Relaxed structures from a DFT study of these cases:
- an O vacancy with added NH near the interface of amorphous HfO2 on amorphous In3GaZn2O8
- an O vacancy near the interface of amorphous HfO2 on amorphous In3GaZn2O8

They can include metastable forms and reference structures, such as a clean host or a free molecule. Learned potentials proposed many of the starting structures, and made any amorphous part.

A periodic cell (Ga10HHf40In30NO159Zn20, charge +4), relaxed in r2SCAN:
261
Lattice="11 0 0 0 11 0 0 0 26.6804" pbc="T T T"
O 4.318 5.775 0.337
In 1.715 9.302 0.29
O 5.083 0.019 0.514
Ga 0.837 4.122 0.748
O 3.466 8.296 0.734
O 10.5 5.424 0.893
In 9.633 1.863 0.967
Zn 5.066 1.902 1.057
O 0.393 7.825 1.139
O 6.973 5.335 1.432
Zn 6.904 7.439 1.431
O 7.42 9.668 1.478
O 8.854 7.368 1.604
In 9.624 9.414 1.813
O 0.56 2.656 1.906
O 0.709 10.245 1.934
In 1.86 0.997 2.042
O 1.926 5.064 2.022
In 4.845 9.535 1.983
In 3.653 6.521 2.135
Zn 7.229 0.435 2.267
In 8.863 5.285 2.314
O 3.555 2.212 2.371
Ga 0.728 6.49 2.408
O 9.238 0.426 2.482
O 6.373 2.274 2.537
Zn 5.912 4.13 2.457
O 9.112 3.222 2.745
O 5.379 7.633 2.766
O 3.14 10.457 2.965
Zn 3.011 3.809 3.322
O 2.114 7.355 3.313
O 4.584 5.03 3.486
O 5.811 10.721 3.534
Zn 4.328 0.951 3.746
O 10.517 5.891 3.661
In 1.567 9.272 3.733
Zn 7.746 2.431 3.949
In 10.963 3.471 3.941
O 10.29 9.105 3.912
O 0.702 1.334 4.211
O 7.896 5.63 4.23
In 9.985 0.158 4.511
In 5.795 6.577 4.64
In 9.258 7.382 4.657
O 8.038 0.695 4.934
O 1.849 3.846 4.873
O 7.299 8.082 4.898
In 6.673 9.944 5.289
O 3.569 1.484 5.39
O 9.778 3.663 5.633
O 7.053 3.085 5.664
O 3.883 6.894 5.718
Ga 8.073 4.652 5.835
O 1.889 9.223 5.796
In 1.587 1.468 6.134
In 2.642 5.258 6.204
O 6.3 5.484 6.344
O 4.761 9.761 6.309
O 10.766 0.121 6.503
Ga 3.427 8.473 6.504
O 9.905 7.96 6.552
Ga 4.283 0.495 6.76
Zn 5.476 3.573 6.792
In 7.649 1.421 6.929
Zn 0.316 9.22 6.922
O 7.499 10.346 7.175
O 5.592 1.575 7.42
O 0.985 5.553 7.387
O 3.818 4.188 7.502
O 8.783 5.329 7.459
In 10.548 4.002 7.622
O 2.761 0.515 7.781
O 0.867 2.352 7.933
Ga 9.103 7.092 7.907
O 9.083 2.315 8.09
Zn 6.418 6.048 8.133
O 3.012 8.167 8.331
In 10.407 0.609 8.529
O 7.505 7.589 8.738
O 6.369 4.075 8.77
O 0.588 9.746 8.85
Zn 1.271 6.515 8.987
In 7.038 9.74 9.064
Zn 2.176 2.088 9.35
O 10.33 7.018 9.292
In 2.684 10.07 9.291
Zn 5.415 1.267 9.4
In 4.404 4.42 9.534
O 4.884 10.338 9.633
O 7.278 1.019 9.67
In 8.06 3.389 9.661
O 9.14 9.946 9.694
O 10.073 4.238 9.805
O 4.054 2.443 9.948
O 5.332 6.401 9.855
O 2.696 5.545 10.115
Ga 10.593 8.765 10.23
In 3.603 7.445 10.263
O 10.463 1.19 10.508
O 2.358 0.485 10.74
O 1.332 7.747 10.664
Ga 9.819 5.902 10.813
In 7.05 7.135 10.938
O 8.019 5.271 11.132
In 8.58 0.412 11.172
O 1.716 2.972 11.172
O 6.658 9.144 11.15
O 9.181 7.638 11.424
O 8.515 2.608 11.608
In 10.658 3.037 11.579
Ga 5.099 10.068 11.605
O 3.549 8.967 11.658
Zn 0.804 0.376 11.836
In 3.579 1.922 11.967
In 2.111 4.815 12.024
O 0.003 9.611 12.032
O 10.943 5.193 12.159
O 5.396 0.841 12.283
H 7.839 2.646 12.316
O 4.178 4.058 12.25
In 1.621 8.242 12.686
O 6.09 6.444 12.913
Zn 7.722 5.101 13.049
O 10.867 1.54 13.129
In 9.375 8.822 13.144
O 8.188 10.773 13.079
O 2.943 6.451 13.287
Ga 4.602 5.437 13.353
O 6.877 2.495 13.537
O 2.637 0.967 13.607
O 5.252 9.8 13.656
O 10.953 7.402 13.805
N 6.637 3.636 13.933
O 1.339 3.921 13.91
Zn 6.063 8.071 14.038
Hf 6.408 0.407 14.247
O 9.124 4.77 14.329
Zn 3.404 10.293 14.293
Hf 0.042 5.508 14.371
O 7.943 8.128 14.368
Zn 9.739 0.819 14.606
Hf 1.226 2.043 14.696
O 2.272 8.687 14.668
O 4.431 5.217 15.196
O 0.423 0.019 15.405
O 8.084 0.492 15.438
O 5.127 1.994 15.48
Hf 3.142 7.021 15.505
O 10.428 2.615 15.561
Zn 8.461 6.814 15.564
O 4.965 7.911 15.673
O 1.532 5.829 15.889
Hf 5.763 3.895 16.084
O 7.148 5.4 16.189
O 3.039 10.597 16.229
O 5.838 10.676 16.158
O 2.484 2.415 16.281
O 10.055 5.95 16.266
O 7.491 2.807 16.437
Hf 9.181 3.951 16.424
Hf 1.23 9.743 16.674
Hf 4.258 0.924 16.954
O 7.592 7.788 17.138
Hf 5.806 8.89 17.218
O 2.474 7.84 17.323
Hf 7.8 0.93 17.359
O 10.749 8.285 17.378
O 0.009 4.111 17.665
Hf 0.626 6.417 17.685
O 9.449 10.649 17.715
Hf 1.851 3.328 17.928
O 5.562 4.343 18.101
Hf 7.015 6.02 18.198
O 5.952 1.28 18.338
O 9.249 2.062 18.274
O 8.5 4.65 18.259
Hf 9.004 8.773 18.408
O 4.453 9.955 18.449
O 1.281 10.681 18.447
O 5.271 7.333 18.452
O 7.19 9.963 18.522
O 3.458 2.051 18.608
O 2.146 5.168 18.714
O 0.927 2.074 19.15
Hf 10.46 0.551 19.273
Hf 3.551 8.166 19.418
Hf 9.949 3.687 19.496
O 10.634 5.936 19.503
O 8.207 7.131 19.501
Hf 5.248 2.913 19.582
O 1.487 7.747 19.766
O 9.986 9.453 20.034
Hf 5.894 10.641 20.048
Hf 2.495 0.733 20.076
O 6.92 2.748 20.485
O 4.57 1.1 20.685
O 9.83 1.944 20.729
Hf 1.488 5.793 20.665
O 3.61 6.574 20.652
O 2.721 9.769 20.719
O 8.696 4.576 20.77
O 5.051 9.032 20.886
O 0.655 0.199 21.005
O 0.465 4.001 20.999
O 4.359 3.803 21.132
Hf 9.254 6.422 21.161
Hf 0.703 9.098 21.235
O 7.341 10.73 21.344
O 2.325 1.974 21.681
O 0.082 7.016 21.892
Hf 0.324 2.164 22.115
Hf 7.503 3.649 22.145
O 8.039 7.701 22.118
O 6.371 5.344 22.341
Hf 4.346 5.594 22.314
O 2.212 5.669 22.545
Hf 3.892 9.195 22.631
Hf 4.155 2.203 22.698
Hf 8.218 9.62 22.677
O 1.968 8.601 22.824
O 10.229 9.454 22.808
O 4.211 0.095 23.101
O 8.774 5.38 23.107
O 6.195 2.426 23.24
O 8.925 2.661 23.305
O 4.802 7.448 23.281
O 4.01 4.083 23.63
O 0.616 0.714 23.732
O 0.465 3.294 23.808
Hf 7.222 6.695 23.835
Hf 1.323 6.913 23.859
O 7.256 8.748 24.253
O 8.629 10.992 24.256
O 3.224 1.875 24.563
Hf 9.751 4.224 24.563
Hf 7.524 1.75 24.717
Hf 10.508 10.289 24.721
O 6.131 0.252 24.925
O 10.893 5.955 24.898
O 3.736 9.249 24.853
O 5.715 5.826 24.98
O 2.801 6.337 25.027
O 0.588 8.539 25.25
Hf 4.128 0.159 25.287
Hf 1.186 1.922 25.295
O 8.04 3.575 25.487
O 8.357 6.377 25.51
Hf 3.866 4.343 25.618
Hf 4.459 7.428 25.635
Hf 7.271 9.937 26.095
O 10.856 0.594 26.221
O 10.6 3.145 26.188
O 9.283 9.198 26.221
O 5.311 3.169 26.328
O 2.168 3.55 26.288
Zn 6.76 4.753 26.299
Hf 10.009 7.159 26.368
O 2.392 0.357 26.518
O 6.051 8.308 26.536
O 7.926 1.01 26.658

A periodic cell (Ga10HHf40In30NO159Zn20, charge +3, net moment 1 μB), relaxed in r2SCAN:
261
Lattice="11 0 0 0 11 0 0 0 26.6804" pbc="T T T"
O 4.329 5.78 0.328
In 1.719 9.304 0.287
O 5.084 0.022 0.512
Ga 0.841 4.122 0.746
O 3.473 8.301 0.728
O 10.502 5.425 0.89
In 9.633 1.865 0.966
Zn 5.069 1.902 1.064
O 0.4 7.824 1.132
O 6.982 5.337 1.427
Zn 6.907 7.44 1.428
O 7.42 9.674 1.478
O 8.857 7.372 1.599
In 9.626 9.417 1.809
O 0.566 2.658 1.908
O 0.711 10.243 1.932
In 1.861 0.995 2.048
O 1.934 5.072 2.008
In 4.848 9.539 1.983
In 3.66 6.526 2.125
Zn 7.227 0.432 2.285
In 8.871 5.286 2.315
O 3.562 2.204 2.385
Ga 0.733 6.492 2.406
O 9.238 0.429 2.484
O 6.388 2.277 2.532
Zn 5.925 4.133 2.457
O 9.118 3.222 2.747
O 5.383 7.636 2.763
O 3.137 10.452 2.969
Zn 3.019 3.816 3.313
O 2.121 7.36 3.304
O 4.593 5.035 3.475
O 5.804 10.722 3.546
O 10.518 5.902 3.657
In 1.565 9.269 3.744
Zn 4.311 0.939 3.773
O 10.289 9.106 3.907
Zn 7.75 2.432 3.957
In 10.971 3.462 3.951
O 0.706 1.323 4.215
O 7.896 5.633 4.225
In 9.977 0.157 4.515
In 5.786 6.58 4.649
In 9.251 7.385 4.656
O 1.856 3.867 4.85
O 8.029 0.688 4.944
O 7.291 8.09 4.893
In 6.658 9.945 5.314
O 3.553 1.452 5.42
O 9.783 3.664 5.633
O 7.05 3.087 5.666
O 3.874 6.894 5.725
Ga 8.077 4.652 5.834
O 1.878 9.208 5.808
In 1.574 1.412 6.157
In 2.636 5.25 6.215
O 6.309 5.486 6.343
O 4.75 9.742 6.33
O 10.746 0.119 6.505
O 9.891 7.973 6.542
Ga 3.411 8.459 6.542
Ga 4.273 0.475 6.805
Zn 5.487 3.576 6.827
In 7.638 1.429 6.941
Zn 0.3 9.225 6.933
O 7.468 10.359 7.207
O 5.584 1.57 7.436
O 8.798 5.336 7.44
O 0.997 5.551 7.414
O 3.82 4.192 7.505
In 10.545 4.01 7.647
O 2.736 0.454 7.797
O 0.86 2.345 7.929
Ga 9.114 7.091 7.906
O 9.086 2.321 8.074
Zn 6.427 6.046 8.139
O 2.981 8.126 8.368
In 10.383 0.623 8.546
O 7.526 7.574 8.746
O 6.373 4.083 8.786
O 0.543 9.763 8.85
Zn 1.334 6.602 8.972
In 7.024 9.675 9.077
O 10.368 7.026 9.263
In 2.646 10.024 9.339
Zn 5.408 1.249 9.432
Zn 2.146 2.089 9.357
In 4.389 4.426 9.543
O 4.892 10.319 9.619
O 7.282 1.191 9.737
In 8.044 3.34 9.704
O 9.098 10.008 9.687
O 10.041 4.231 9.82
O 5.33 6.412 9.796
O 4.022 2.435 9.909
O 2.696 5.58 10.154
Ga 10.548 8.782 10.239
In 3.641 7.439 10.371
O 10.422 1.251 10.524
O 2.302 0.488 10.725
O 1.329 7.841 10.674
Ga 9.836 5.928 10.781
In 6.998 7.096 11.022
O 6.652 9.128 11.149
In 8.568 0.464 11.193
O 1.705 2.994 11.176
O 8.032 5.297 11.157
O 9.186 7.673 11.358
In 10.669 3.071 11.644
Ga 5.1 10.057 11.621
O 3.531 8.996 11.699
Zn 0.764 0.39 11.846
O 8.495 2.722 11.756
In 3.551 1.896 11.939
O 10.915 9.655 12.027
In 2.141 4.824 12.071
O 5.364 0.827 12.207
O 4.138 4.022 12.185
O 10.938 5.239 12.154
H 7.744 2.561 12.425
O 5.65 6.622 12.694
In 1.483 8.275 12.736
Zn 8.123 4.716 12.968
In 9.253 8.84 13.114
O 8.128 10.775 13.061
O 10.84 1.53 13.157
Ga 5.042 5.047 13.354
O 6.762 2.526 13.491
O 2.353 6.409 13.476
O 2.632 0.95 13.595
O 5.259 9.855 13.68
N 6.598 3.791 13.881
O 1.299 3.854 13.92
O 10.788 7.516 13.892
Zn 5.931 8.043 13.999
Hf 6.388 0.498 14.233
O 7.821 7.902 14.179
Zn 3.406 10.28 14.288
O 9.364 4.641 14.365
Hf 0.194 5.61 14.378
Zn 9.755 0.783 14.664
Hf 1.23 2.007 14.709
O 2.257 8.708 14.701
O 4.455 5.213 15.115
O 8.075 0.446 15.43
Hf 3.136 6.944 15.419
O 0.438 10.945 15.376
O 5.138 2.032 15.479
Zn 8.527 6.839 15.522
O 10.468 2.474 15.689
O 4.917 7.915 15.677
Hf 5.853 3.904 16.046
O 1.595 5.737 15.998
O 7.203 5.429 16.159
O 3.062 10.618 16.232
O 5.836 10.718 16.165
O 2.515 2.401 16.279
O 10.113 5.983 16.258
O 7.551 2.806 16.415
Hf 9.269 3.937 16.395
Hf 1.277 9.706 16.646
Hf 4.257 0.964 16.941
O 7.613 7.832 17.085
Hf 5.801 8.909 17.181
Hf 7.806 0.931 17.346
O 2.474 7.813 17.31
O 10.763 8.298 17.392
O 0.016 4.116 17.682
Hf 0.655 6.446 17.714
O 9.46 10.663 17.7
Hf 1.858 3.339 17.907
O 5.607 4.361 18.075
Hf 7.054 6.032 18.149
O 8.529 4.658 18.232
O 5.959 1.302 18.334
O 9.237 2.052 18.318
O 5.301 7.35 18.44
Hf 9.01 8.792 18.386
O 1.301 10.682 18.439
O 4.459 9.953 18.451
O 7.195 9.979 18.512
O 3.468 2.078 18.613
O 2.163 5.147 18.758
O 0.939 2.082 19.141
Hf 10.477 0.553 19.258
Hf 3.567 8.158 19.388
Hf 9.947 3.684 19.494
O 10.648 5.933 19.517
O 8.233 7.144 19.47
Hf 5.262 2.934 19.559
O 1.492 7.735 19.753
O 9.994 9.461 20.026
Hf 5.901 10.648 20.032
Hf 2.506 0.728 20.05
O 6.923 2.753 20.487
O 4.58 1.107 20.676
O 9.847 1.939 20.741
Hf 1.495 5.782 20.671
O 3.622 6.589 20.659
O 2.733 9.76 20.707
O 8.691 4.587 20.759
O 5.069 9.037 20.884
O 0.675 0.199 20.998
O 0.462 4.001 21.015
O 4.374 3.811 21.128
Hf 9.264 6.429 21.139
Hf 0.714 9.099 21.217
O 7.344 10.736 21.341
O 2.339 1.975 21.667
O 0.087 7.021 21.896
Hf 0.344 2.163 22.103
Hf 7.508 3.652 22.139
O 8.044 7.703 22.105
O 6.379 5.349 22.342
Hf 4.356 5.596 22.307
O 2.223 5.669 22.551
Hf 3.901 9.197 22.61
Hf 4.162 2.202 22.681
Hf 8.226 9.623 22.664
O 1.974 8.604 22.816
O 10.237 9.461 22.799
O 4.218 0.095 23.093
O 8.783 5.381 23.103
O 6.2 2.43 23.24
O 8.921 2.665 23.308
O 4.808 7.452 23.281
O 4.017 4.082 23.626
O 0.629 0.71 23.732
O 0.466 3.288 23.81
Hf 7.233 6.697 23.826
Hf 1.327 6.921 23.85
O 7.269 8.751 24.246
O 8.633 10.994 24.25
O 3.227 1.874 24.554
Hf 9.755 4.225 24.558
Hf 7.53 1.754 24.711
Hf 10.513 10.292 24.711
O 3.739 9.252 24.848
O 6.135 0.253 24.924
O 10.9 5.957 24.895
O 5.725 5.829 24.974
O 2.805 6.343 25.027
O 0.591 8.543 25.246
Hf 4.131 0.161 25.279
Hf 1.191 1.922 25.293
O 8.047 3.576 25.493
O 8.363 6.379 25.505
Hf 3.87 4.347 25.611
Hf 4.466 7.433 25.622
Hf 7.277 9.94 26.091
O 10.858 0.596 26.217
O 10.605 3.147 26.19
O 9.287 9.201 26.221
O 5.309 3.173 26.334
O 2.174 3.551 26.285
Zn 6.763 4.756 26.295
Hf 10.015 7.161 26.364
O 2.397 0.359 26.518
O 6.058 8.31 26.53
O 7.934 1.009 26.651

A periodic cell (Ga10HHf40In30NO159Zn20, charge +4, net moment 2 μB), relaxed in HSE06:
261
Lattice="11 0 0 0 11 0 0 0 26.6804" pbc="T T T"
O 4.322 5.832 0.328
In 1.712 9.303 0.291
O 5.074 0.049 0.527
O 3.475 8.336 0.721
Ga 0.827 4.125 0.756
O 10.497 5.433 0.893
In 9.647 1.862 0.971
Zn 5.07 1.923 1.084
O 0.406 7.828 1.127
O 7.009 5.359 1.423
Zn 6.907 7.456 1.429
O 7.437 9.694 1.468
O 8.863 7.395 1.585
In 9.623 9.433 1.808
O 0.588 2.641 1.906
O 0.705 10.252 1.927
In 1.884 0.989 1.978
O 1.932 5.098 1.983
In 4.835 9.559 1.979
In 3.661 6.558 2.123
Zn 7.219 0.44 2.281
In 8.883 5.299 2.318
O 3.555 2.202 2.393
Zn 5.939 4.156 2.435
Ga 0.734 6.501 2.405
O 9.239 0.44 2.484
O 6.417 2.301 2.521
O 9.154 3.24 2.747
O 5.375 7.665 2.764
O 3.116 10.456 2.951
Zn 3.015 3.845 3.271
O 2.121 7.385 3.282
O 4.601 5.06 3.444
O 5.783 10.734 3.54
O 10.502 5.949 3.648
In 1.553 9.279 3.723
Zn 4.265 0.929 3.782
Zn 7.776 2.434 3.941
O 10.278 9.117 3.905
In 10.981 3.432 3.963
O 7.898 5.633 4.222
O 0.659 1.337 4.275
In 9.965 0.147 4.515
In 5.779 6.574 4.635
In 9.241 7.394 4.648
O 1.849 3.94 4.791
O 8.022 0.666 4.927
O 7.281 8.08 4.887
In 6.642 9.929 5.282
O 3.497 1.433 5.43
O 9.773 3.644 5.624
O 7.059 3.07 5.655
O 3.859 6.878 5.719
Ga 8.074 4.639 5.812
O 1.872 9.219 5.785
In 1.535 1.317 6.189
In 2.624 5.233 6.206
O 6.299 5.467 6.317
O 4.737 9.751 6.286
O 10.714 0.056 6.524
O 9.891 7.912 6.545
Ga 3.409 8.461 6.498
Ga 4.266 0.471 6.784
Zn 5.483 3.563 6.784
In 7.627 1.401 6.9
Zn 0.298 9.172 6.926
O 7.433 10.342 7.181
O 5.581 1.561 7.411
O 8.775 5.286 7.438
O 0.976 5.457 7.404
O 3.837 4.202 7.488
In 10.512 3.937 7.625
O 2.75 0.451 7.812
O 0.828 2.281 7.939
Ga 9.113 7.029 7.902
O 9.061 2.247 8.075
Zn 6.428 5.993 8.118
O 3.017 8.164 8.328
In 10.354 0.548 8.554
O 7.514 7.535 8.727
O 6.382 4.049 8.808
O 0.556 9.705 8.863
Zn 1.249 6.428 9.003
In 7.032 9.669 9.052
O 10.337 6.949 9.28
In 2.659 10.022 9.319
Zn 5.401 1.225 9.393
Zn 2.137 2.041 9.366
In 4.395 4.377 9.517
O 4.899 10.304 9.611
O 7.269 1.076 9.735
In 8.029 3.259 9.686
O 9.103 9.94 9.686
O 9.988 4.185 9.811
O 5.307 6.358 9.815
O 4.028 2.409 9.931
O 2.693 5.504 10.106
In 3.592 7.397 10.241
Ga 10.569 8.712 10.229
O 10.413 1.151 10.527
O 1.345 7.721 10.655
O 2.341 0.434 10.756
Ga 9.78 5.851 10.819
In 7.008 7.054 10.911
O 6.636 9.056 11.104
In 8.548 0.372 11.2
O 1.665 2.925 11.159
O 8.02 5.28 11.293
O 9.207 7.639 11.343
In 10.634 3.003 11.598
O 3.567 8.912 11.633
Ga 5.104 10.01 11.575
O 8.535 2.561 11.659
Zn 0.766 0.344 11.836
In 3.576 1.877 11.947
In 2.084 4.768 11.995
O 10.995 9.568 12.027
O 10.944 5.162 12.144
O 4.084 3.991 12.227
O 5.375 0.763 12.257
H 7.951 2.813 12.382
In 1.618 8.196 12.672
O 5.951 6.394 12.871
In 9.366 8.738 13.097
O 8.13 10.617 13.062
O 10.873 1.509 13.16
Zn 7.779 5.485 13.271
O 2.897 6.379 13.305
Ga 4.558 5.305 13.37
O 2.691 0.961 13.62
O 6.847 2.575 13.568
O 5.315 9.76 13.669
O 10.949 7.379 13.793
N 6.502 3.699 13.905
O 1.344 3.892 13.904
Zn 6.029 7.989 14.028
O 7.952 7.636 14.07
Hf 6.439 0.389 14.18
Zn 3.442 10.267 14.296
O 9.178 4.702 14.356
Hf 0.07 5.48 14.365
O 2.304 8.672 14.616
Zn 9.797 0.847 14.719
Hf 1.268 2.018 14.686
O 4.423 5.22 15.224
O 0.474 0.012 15.429
O 8.097 0.485 15.412
O 5.114 2.087 15.548
Hf 3.143 7.003 15.476
O 10.491 2.605 15.614
Zn 8.538 6.892 15.68
O 4.964 7.915 15.687
O 1.55 5.806 15.897
Hf 5.801 3.951 16.128
O 5.854 10.729 16.134
O 7.157 5.468 16.214
O 3.088 10.582 16.233
O 2.485 2.381 16.304
O 10.099 5.961 16.263
O 7.515 2.832 16.427
Hf 9.215 3.951 16.418
Hf 1.282 9.747 16.705
Hf 4.247 0.981 16.95
O 7.607 7.881 17.106
Hf 5.783 8.946 17.209
Hf 7.788 0.96 17.336
O 2.443 7.848 17.287
O 10.742 8.311 17.385
O 0.012 4.14 17.683
Hf 0.644 6.441 17.679
O 9.44 10.697 17.718
Hf 1.845 3.348 17.917
O 5.59 4.384 18.12
O 8.519 4.696 18.239
Hf 7.037 6.067 18.2
O 5.947 1.312 18.336
O 9.244 2.095 18.276
Hf 9.014 8.831 18.42
O 5.301 7.379 18.457
O 4.46 9.975 18.465
O 7.18 10.003 18.517
O 1.295 10.712 18.456
O 3.465 2.101 18.62
O 2.148 5.183 18.716
O 0.938 2.103 19.154
Hf 10.465 0.596 19.272
Hf 9.942 3.723 19.494
O 10.652 5.974 19.508
O 8.234 7.18 19.483
Hf 3.593 8.188 19.462
Hf 5.253 2.937 19.598
O 1.527 7.777 19.782
O 10.005 9.506 20.032
Hf 5.894 10.672 20.045
Hf 2.497 0.771 20.084
O 6.921 2.753 20.498
O 4.571 1.129 20.685
O 9.838 1.98 20.725
O 8.666 4.617 20.743
Hf 1.5 5.819 20.662
O 3.636 6.578 20.657
O 2.729 9.809 20.737
O 5.046 9.055 20.89
O 0.663 0.239 21.002
O 0.45 4.038 21.003
O 4.383 3.822 21.158
Hf 9.274 6.442 21.151
Hf 0.72 9.133 21.235
O 7.336 10.723 21.344
O 2.331 2.009 21.689
O 0.099 7.044 21.889
Hf 0.328 2.2 22.113
Hf 7.512 3.67 22.145
O 8.059 7.711 22.113
Hf 4.354 5.616 22.34
O 6.38 5.365 22.359
O 2.223 5.693 22.541
Hf 3.894 9.231 22.646
Hf 4.164 2.229 22.712
Hf 8.23 9.628 22.674
O 1.975 8.627 22.826
O 10.241 9.473 22.803
O 4.228 0.128 23.111
O 8.796 5.39 23.084
O 6.208 2.447 23.246
O 8.931 2.686 23.304
O 4.799 7.479 23.277
O 0.613 0.743 23.725
O 4.02 4.102 23.651
O 0.456 3.317 23.816
Hf 7.248 6.703 23.831
Hf 1.33 6.937 23.852
O 8.64 10.997 24.245
O 7.283 8.753 24.25
O 3.224 1.888 24.573
Hf 9.742 4.261 24.577
Hf 7.548 1.759 24.703
Hf 10.523 10.308 24.715
O 3.75 9.281 24.844
O 6.145 0.272 24.94
O 10.914 5.977 24.901
O 5.73 5.868 24.979
O 2.82 6.365 25.014
O 0.604 8.565 25.248
Hf 4.139 0.184 25.296
Hf 1.181 1.952 25.283
O 8.025 3.59 25.466
O 8.396 6.354 25.484
Hf 3.846 4.392 25.632
Hf 4.476 7.464 25.627
Hf 7.296 9.955 26.09
O 10.868 0.616 26.209
O 10.588 3.158 26.197
O 9.303 9.213 26.215
O 2.154 3.572 26.282
Zn 6.752 4.763 26.297
O 5.273 3.239 26.392
Hf 10.019 7.174 26.376
O 2.392 0.356 26.521
O 6.064 8.341 26.531
O 7.961 1.024 26.636
